Relaxed point defects in Ba5Ge2N6 (C2/c)

Each is one defect in a periodic cell, named by the atoms that it adds and removes. Nearby atoms may have rearranged, and its site needn't be the most stable one. Unless it was free, the lattice is the bulk crystal's, which may come from another functional.

Tc in place of one Ge atom (Ba30Ge11N36Tc, charge +3), loosely relaxed in r2SCAN:
78
Lattice="10.6468 0 -0.0289 5.3234 10.5339 -0.0144 -2.3608 0 14.0886" pbc="T T T"
Ba 10.04 5.394 0.009
Ba 4.731 1.901 0.102
Ba 4.728 8.868 0.075
N 8.292 0.647 0.848
N 2.924 4.098 0.823
N 8.245 7.633 0.787
Ge 8.079 2.619 1.027
Ge 13.405 6.076 1.004
Ge 8.063 9.591 1.016
N 9.689 3.237 1.732
N 9.662 10.237 1.712
N 4.369 6.666 1.751
N 6.564 3.15 2.041
N 11.887 6.567 2.021
N 6.556 10.088 2.059
Ba 11.801 4.049 2.874
Ba 6.457 0.565 2.969
Ba 6.494 7.541 2.97
Ba 9.953 0.775 3.281
Ba 4.686 4.359 3.387
Ba 10.04 7.822 3.444
Ba 2.973 0.525 3.95
Ba 8.264 4.082 3.979
Ba 13.611 7.561 3.977
N 13.521 10.154 4.929
N 8.231 6.622 4.958
N 2.779 3.105 5.09
N 10.506 3.108 5.218
N 10.368 10.203 5.194
N 5.094 6.63 5.255
Ge 11.99 9.61 5.903
Ge 6.728 6.07 5.965
Tc 1.355 2.638 6.094
N 6.646 4.082 6.216
N 11.873 7.666 6.175
N 1.324 0.741 6.298
Ba 4.641 8.839 6.896
Ba 4.914 1.824 6.985
Ba 10.036 5.42 6.983
Ba 8.722 1.58 7.14
Ba 8.945 8.6 7.087
Ba 3.651 5.179 7.16
N 1.459 3.464 7.657
N 7.062 6.396 7.835
N 12.222 9.991 7.792
Ge 12.197 7.988 8.048
Ge 6.931 4.434 8.1
Ge 1.563 0.64 8.176
N 3.213 0.508 8.827
N 8.548 3.809 8.791
N 3.192 7.433 8.756
N 0.013 0.353 9.037
N 5.408 3.917 9.1
N 10.696 7.429 9.051
Ba 5.339 6.516 10.02
Ba 0.037 2.966 10.062
Ba 10.634 9.958 10.084
Ba 8.9 6.198 10.579
Ba 3.588 9.674 10.665
Ba 3.694 2.713 10.759
Ba 1.809 6.449 11.039
Ba 7.165 2.926 11.05
Ba 7.131 10.026 11.198
N 7.049 0.361 12.028
N 1.753 3.903 12.019
N 7.058 7.474 11.993
N 9.288 3.781 12.27
N 3.921 7.321 12.296
N 3.939 0.28 12.382
Ge 0.234 4.413 13.022
Ge 5.527 7.933 13.007
Ge 5.559 0.898 13.057
N 5.377 2.876 13.24
N 10.711 6.373 13.22
N 5.312 9.905 13.237
Ba 8.901 1.605 13.95
Ba 3.574 5.15 13.96
Ba 8.897 8.614 14.012

Tc in place of one Ge atom (Ba30Ge11N36Tc, charge +1), loosely relaxed in r2SCAN:
78
Lattice="10.6468 0 -0.0289 5.3234 10.5339 -0.0144 -2.3608 0 14.0886" pbc="T T T"
Ba 10.011 5.421 0.022
Ba 4.726 1.886 0.089
Ba 4.735 8.908 0.069
N 8.253 0.655 0.846
N 2.947 4.15 0.819
N 8.256 7.639 0.805
Ge 8.067 2.616 1.042
Ge 13.409 6.127 0.993
Ge 8.074 9.601 1.032
N 9.675 3.236 1.746
N 4.371 6.722 1.733
N 9.678 10.231 1.739
N 6.549 3.149 2.045
N 11.892 6.625 2.009
N 6.548 10.089 2.049
Ba 11.801 4.081 2.827
Ba 6.463 0.584 3.01
Ba 6.499 7.54 2.957
Ba 10.018 0.812 3.404
Ba 4.698 4.377 3.397
Ba 10.074 7.831 3.51
Ba 2.927 0.452 4.039
Ba 8.245 4.099 3.993
Ba 13.632 7.6 3.999
N 2.847 3.066 4.956
N 8.224 6.628 4.969
N 13.55 10.163 4.963
N 10.45 3.19 5.24
N 5.084 6.665 5.254
N 10.409 10.21 5.261
Tc 1.378 2.641 5.909
Ge 6.705 6.089 5.969
Ge 12.03 9.619 5.957
N 6.592 4.11 6.208
N 11.892 7.657 6.184
N 1.299 0.689 6.309
Ba 4.763 1.848 6.981
Ba 10.064 5.422 6.967
Ba 4.753 8.886 6.963
Ba 8.825 1.585 7.161
Ba 3.563 5.156 7.155
Ba 8.898 8.642 7.157
N 7.026 6.413 7.84
N 12.347 9.94 7.841
N 1.704 2.844 7.86
Ge 6.902 4.44 8.085
Ge 12.23 7.958 8.059
Ge 1.599 0.901 8.193
N 8.522 3.845 8.784
N 3.207 7.361 8.774
N 3.226 0.297 8.866
N 5.387 3.908 9.092
N 10.72 7.397 9.057
N 0.064 0.368 9.166
Ba 5.328 6.482 10.033
Ba -0.005 2.964 10.054
Ba 10.659 9.951 10.076
Ba 3.593 2.672 10.622
Ba 8.902 6.204 10.589
Ba 3.564 9.704 10.602
Ba 7.128 2.959 11.07
Ba 1.812 6.458 11.061
Ba 7.131 9.988 11.116
N 7.058 0.423 12.044
N 1.729 3.91 12.022
N 7.046 7.426 12.014
N 9.25 3.817 12.314
N 3.919 7.328 12.317
N 3.935 0.317 12.363
Ge 0.216 4.435 13.029
Ge 5.527 7.942 13.021
Ge 5.544 0.937 13.051
N 10.699 6.407 13.207
N 5.378 2.913 13.257
N 5.343 9.908 13.252
Ba 8.88 1.609 13.95
Ba 3.553 5.134 13.959
Ba 8.876 8.651 14.006

Tc in place of one Ge atom (Ba30Ge11N36Tc, charge -1, atomic moments summing to 0.9 μB), loosely relaxed in r2SCAN:
78
Lattice="10.6468 0 -0.0289 5.3234 10.5339 -0.0144 -2.3608 0 14.0886" pbc="T T T"
Ba 10.019 5.411 0.04
Ba 4.694 1.885 0.114
Ba 4.747 8.906 0.079
N 8.251 0.636 0.821
N 2.972 4.172 0.787
N 8.199 7.604 0.794
Ge 8.078 2.597 1.021
Ge 13.414 6.133 0.975
Ge 8.082 9.575 1.027
N 9.695 3.197 1.723
N 4.375 6.724 1.723
N 9.707 10.147 1.727
N 6.564 3.132 2.01
N 11.895 6.624 1.985
N 6.57 10.121 2.021
Ba 11.832 4.043 2.853
Ba 6.452 0.573 3.013
Ba 6.49 7.569 3.005
Ba 10.034 0.793 3.441
Ba 4.699 4.324 3.391
Ba 10.069 7.819 3.509
Ba 2.929 0.515 4.03
Ba 8.259 4.094 3.969
Ba 13.625 7.558 4.004
N 2.844 3.186 4.997
N 8.211 6.623 4.969
N 13.539 10.145 4.956
N 10.426 3.192 5.22
N 5.079 6.658 5.278
N 10.403 10.22 5.263
Tc 1.365 2.661 5.926
Ge 6.702 6.076 5.973
Ge 12.021 9.621 5.951
N 6.621 4.096 6.213
N 11.869 7.66 6.178
N 1.256 0.656 6.308
Ba 10.053 5.429 6.934
Ba 4.761 8.906 6.933
Ba 4.752 1.874 6.954
Ba 8.824 1.601 7.147
Ba 3.503 5.134 7.132
Ba 8.87 8.659 7.131
N 7.045 6.406 7.841
N 12.35 9.945 7.831
N 1.713 2.82 7.905
Ge 12.226 7.966 8.048
Ge 6.915 4.436 8.086
Ge 1.592 0.889 8.178
N 8.538 3.857 8.791
N 3.204 7.378 8.761
N 3.223 0.285 8.853
N 10.717 7.414 9.046
N 5.398 3.906 9.084
N 0.064 0.357 9.172
Ba 0.007 2.97 10.041
Ba 5.317 6.482 10.005
Ba 10.656 9.965 10.052
Ba 3.578 2.687 10.594
Ba 8.898 6.213 10.568
Ba 3.547 9.702 10.573
Ba 1.808 6.466 11.035
Ba 7.13 2.967 11.054
Ba 7.13 9.967 11.087
N 7.05 0.418 12.031
N 1.73 3.915 12.011
N 7.035 7.401 12.011
N 3.918 0.332 12.345
N 9.248 3.827 12.311
N 3.909 7.337 12.289
Ge 5.535 0.931 13.033
Ge 0.219 4.447 13.015
Ge 5.518 7.929 13.007
N 5.384 2.907 13.236
N 10.695 6.422 13.183
N 5.366 9.895 13.244
Ba 8.877 1.608 13.941
Ba 3.567 5.142 13.955
Ba 8.888 8.653 13.968

Tc in place of one Ge atom (Ba30Ge11N36Tc, atomic moments summing to 0.5 μB), loosely relaxed in r2SCAN:
78
Lattice="10.6468 0 -0.0289 5.3234 10.5339 -0.0144 -2.3608 0 14.0886" pbc="T T T"
Ba 10.019 5.42 0.045
Ba 4.682 1.891 0.124
Ba 4.746 8.907 0.072
N 8.259 0.646 0.83
N 2.985 4.187 0.787
N 8.19 7.602 0.797
Ge 8.078 2.607 1.03
Ge 13.41 6.144 0.985
Ge 8.073 9.572 1.035
N 9.693 3.213 1.734
N 4.364 6.749 1.737
N 9.694 10.148 1.738
N 6.563 3.139 2.023
N 11.887 6.61 2.006
N 6.559 10.115 2.034
Ba 11.844 4.035 2.837
Ba 6.44 0.578 3.005
Ba 6.493 7.574 3.013
Ba 10.035 0.811 3.422
Ba 4.699 4.33 3.383
Ba 10.072 7.83 3.527
Ba 2.921 0.507 4.041
Ba 8.257 4.101 3.981
Ba 13.619 7.571 4.014
N 13.545 10.15 4.947
N 2.85 3.188 5.029
N 8.215 6.615 4.975
N 10.439 3.222 5.225
N 5.082 6.672 5.28
N 10.408 10.236 5.273
Tc 1.362 2.67 5.931
Ge 6.702 6.079 5.98
Ge 12.027 9.631 5.955
N 6.606 4.1 6.214
N 11.864 7.67 6.182
N 1.238 0.678 6.315
Ba 4.76 8.907 6.945
Ba 4.747 1.869 6.964
Ba 10.049 5.431 6.965
Ba 8.832 1.599 7.142
Ba 3.536 5.142 7.136
Ba 8.874 8.659 7.129
N 7.045 6.402 7.849
N 12.362 9.947 7.837
N 1.685 2.835 7.905
Ge 6.907 4.431 8.089
Ge 12.223 7.968 8.053
Ge 1.581 0.894 8.186
N 8.525 3.835 8.793
N 3.198 7.366 8.764
N 3.213 0.287 8.853
N 5.389 3.905 9.094
N 10.713 7.42 9.057
N 0.056 0.352 9.18
Ba 5.32 6.478 10.01
Ba -0.014 2.945 10.063
Ba 10.648 9.969 10.054
Ba 3.579 2.675 10.609
Ba 8.896 6.207 10.58
Ba 3.541 9.697 10.576
Ba 1.806 6.459 11.046
Ba 7.122 2.974 11.073
Ba 7.128 9.969 11.101
N 7.049 0.43 12.028
N 1.726 3.919 12.008
N 7.038 7.41 12.011
N 9.247 3.83 12.323
N 3.911 7.332 12.288
N 3.92 0.328 12.357
Ge 5.535 0.939 13.041
Ge 0.219 4.459 13.018
Ge 5.516 7.93 13.009
N 5.383 2.914 13.246
N 10.691 6.434 13.191
N 5.359 9.898 13.252
Ba 8.87 1.605 13.945
Ba 3.557 5.147 13.966
Ba 8.883 8.656 13.985

Tc in place of one Ge atom (Ba30Ge11N36Tc, charge +2, atomic moments summing to 0.8 μB), loosely relaxed in r2SCAN:
78
Lattice="10.6468 0 -0.0289 5.3234 10.5339 -0.0144 -2.3608 0 14.0886" pbc="T T T"
Ba 10.02 5.411 0.029
Ba 4.728 1.891 0.088
Ba 4.736 8.895 0.07
N 8.267 0.649 0.846
N 2.936 4.131 0.835
N 8.252 7.638 0.792
Ge 8.072 2.615 1.04
Ge 13.406 6.111 1.006
Ge 8.073 9.595 1.022
N 4.374 6.7 1.741
N 9.677 10.231 1.723
N 9.678 3.229 1.757
N 6.555 3.148 2.047
N 11.89 6.602 2.025
N 6.557 10.088 2.055
Ba 11.786 4.076 2.865
Ba 6.463 0.571 2.994
Ba 6.504 7.542 2.965
Ba 9.997 0.788 3.355
Ba 4.681 4.358 3.382
Ba 10.072 7.829 3.505
Ba 2.979 0.479 3.981
Ba 8.247 4.063 4.014
Ba 13.634 7.596 3.99
N 2.822 3.059 5.014
N 8.229 6.607 4.965
N 13.542 10.164 4.95
N 10.399 10.207 5.245
N 10.455 3.155 5.291
N 5.085 6.647 5.259
Ge 12.022 9.611 5.939
Tc 1.372 2.582 5.99
Ge 6.712 6.08 5.968
N 6.604 4.099 6.223
N 11.887 7.654 6.179
N 1.306 0.669 6.26
Ba 4.721 8.886 6.94
Ba 4.83 1.854 6.974
Ba 10.021 5.437 6.98
Ba 8.891 8.651 7.14
Ba 8.756 1.592 7.163
Ba 3.605 5.169 7.16
N 1.665 2.924 7.846
N 7.036 6.414 7.835
N 12.32 9.951 7.824
Ge 6.909 4.448 8.1
Ge 12.219 7.965 8.055
Ge 1.591 0.9 8.181
N 3.227 0.384 8.825
N 8.527 3.846 8.798
N 3.206 7.379 8.76
N 0.053 0.395 9.095
N 5.387 3.922 9.097
N 10.71 7.412 9.054
Ba 5.34 6.495 10.038
Ba -0.013 2.981 10.082
Ba 10.651 9.964 10.071
Ba 8.904 6.201 10.608
Ba 3.578 9.704 10.619
Ba 3.621 2.705 10.673
Ba 7.13 2.976 11.074
Ba 1.815 6.462 11.06
Ba 7.136 10.004 11.122
N 7.06 0.409 12.032
N 1.731 3.915 12.029
N 7.058 7.452 12.006
N 9.256 3.803 12.32
N 3.923 7.336 12.307
N 3.938 0.307 12.361
Ge 0.218 4.43 13.041
Ge 5.533 7.946 13.01
Ge 5.551 0.922 13.051
N 10.696 6.396 13.222
N 5.339 9.915 13.243
N 5.376 2.897 13.255
Ba 3.564 5.14 13.948
Ba 8.89 1.611 13.964
Ba 8.884 8.641 14.008
